Relaxed surfaces of FeCu15S36Zn20 (P3m1)

Miller indices refer to the conventional cell with roughly a = 7.5 Å, c = 27.4 Å. A slab's termination, or an adsorbate's site, needn't be the most stable one. Unless it was free, the lattice is the bulk crystal's, which may come from another functional.

A (0001) slab (15 Cu, 1 Fe, 36 S and 20 Zn atoms, net moment 2.7 μB), relaxed in r2SCAN with the first 40 atoms held:
72
Lattice="7.504 0 0 -3.752 6.5019 0 0 0 39.2935" pbc="T T F"
S 0 0.033 12.93
S 3.752 0.032 12.923
S -1.875 3.284 12.923
S 1.875 3.284 12.923
Zn 1.877 1.118 13.723
Zn 5.627 1.118 13.723
Zn 0 4.368 13.723
Zn 3.752 4.366 13.723
S 1.877 1.119 16.061
S 5.627 1.119 16.061
S 0 4.369 16.06
S 3.752 4.368 16.061
Zn 0 2.202 16.865
Zn 3.752 2.202 16.87
Zn -1.876 5.453 16.865
Zn 1.876 5.453 16.865
S 0 2.203 19.198
S 3.752 2.203 19.203
S -1.876 5.454 19.198
S 1.876 5.454 19.198
Zn 0 0.036 20.007
Zn 3.752 0.035 20.009
Zn -1.875 3.288 20.009
Zn 1.875 3.288 20.009
S 0 0.037 22.338
S 3.752 0.035 22.34
S -1.874 3.289 22.341
S 1.874 3.289 22.341
Zn 1.877 1.122 23.147
Zn 5.627 1.122 23.147
Zn 3.752 4.372 23.147
Zn 0 4.372 23.16
S 1.88 1.125 25.475
S 5.624 1.125 25.475
S 0 4.373 25.495
S 3.752 4.369 25.476
Zn 0 2.198 26.287
Zn 3.752 2.206 26.316
Zn -1.884 5.462 26.288
Zn 1.884 5.462 26.288
S 1.876 1.116 7.194
S 5.628 1.116 7.194
S 0 4.367 7.195
S 3.752 4.367 7.194
Cu 0 2.2 7.713
Cu 3.752 2.2 7.712
Cu -1.876 5.451 7.713
Cu 1.876 5.451 7.713
S 0 2.199 9.966
S 3.752 2.2 9.965
S -1.877 5.451 9.966
S 1.877 5.451 9.966
Cu 0 0.033 10.663
Cu 3.752 0.033 10.657
Cu -1.876 3.284 10.657
Cu 1.876 3.284 10.657
S 0 2.219 28.622
S 3.752 2.208 28.609
S -1.866 5.453 28.623
S 1.866 5.453 28.623
Fe 0 0.041 29.29
Cu 3.752 0.088 29.427
Cu 1.916 3.267 29.427
Cu 5.588 3.267 29.427
S 0 0.047 31.598
Cu 1.892 1.14 31.643
Cu 5.612 1.14 31.643
Cu 3.752 4.364 31.654
S 3.752 0.035 31.758
S -1.867 3.303 31.759
S 1.867 3.303 31.759
Cu 0 4.381 31.902

A (0001) slab (15 Cu, 1 Fe, 36 S and 20 Zn atoms, net moment 6.6 μB), relaxed in r2SCAN with the first 40 atoms held:
72
Lattice="7.504 0 0 -3.752 6.5019 0 0 0 39.2965" pbc="T T F"
S 1.877 1.119 13.169
S 5.627 1.119 13.169
S 0 4.369 13.168
S 3.752 4.368 13.168
Zn 0 2.202 13.973
Zn 3.752 2.202 13.978
Zn -1.876 5.453 13.973
Zn 1.876 5.453 13.973
S 0 2.203 16.306
S 3.752 2.203 16.31
S -1.876 5.454 16.306
S 1.876 5.454 16.306
Zn 0 0.036 17.115
Zn 3.752 0.035 17.116
Zn -1.875 3.288 17.117
Zn 1.875 3.288 17.117
S 0 0.037 19.446
S 3.752 0.035 19.448
S -1.874 3.289 19.448
S 1.874 3.289 19.448
Zn 1.877 1.122 20.254
Zn 5.627 1.122 20.254
Zn 0 4.372 20.267
Zn 3.752 4.372 20.255
S 1.88 1.125 22.583
S 5.624 1.125 22.583
S 0 4.373 22.602
S 3.752 4.369 22.583
Zn 0 2.198 23.395
Zn 3.752 2.206 23.424
Zn -1.884 5.462 23.395
Zn 1.884 5.462 23.395
S 0 2.208 25.728
S 3.752 2.209 25.734
S -1.877 5.461 25.729
S 1.877 5.461 25.729
Fe 0 0.043 26.432
Cu 3.752 0.072 26.428
Cu 1.9 3.28 26.429
Cu 5.604 3.28 26.429
S 0 2.201 7.212
S 3.752 2.201 7.211
S -1.876 5.452 7.212
S 1.876 5.452 7.212
Cu 0 0.034 7.734
Cu 3.752 0.035 7.732
Cu -1.876 3.285 7.732
Cu 1.876 3.285 7.732
S 0 0.034 10.044
S 3.752 0.034 10.043
S -1.876 3.285 10.043
S 1.876 3.285 10.043
Zn 1.876 1.118 10.831
Zn 5.628 1.118 10.831
Zn 0 4.369 10.83
Zn 3.752 4.369 10.831
S 0 0.043 28.662
S 3.752 0.034 28.665
S -1.868 3.299 28.666
S 1.868 3.299 28.666
Cu 1.91 1.147 29.388
Cu 5.594 1.147 29.388
Cu 3.752 4.34 29.388
Cu 0 4.379 29.409
S 1.874 1.126 31.698
S 5.63 1.126 31.698
Cu 0 2.209 31.719
Cu 3.752 2.211 31.678
S 0 4.378 31.717
S 3.752 4.38 31.699
Cu -1.878 5.463 31.719
Cu 1.878 5.463 31.719
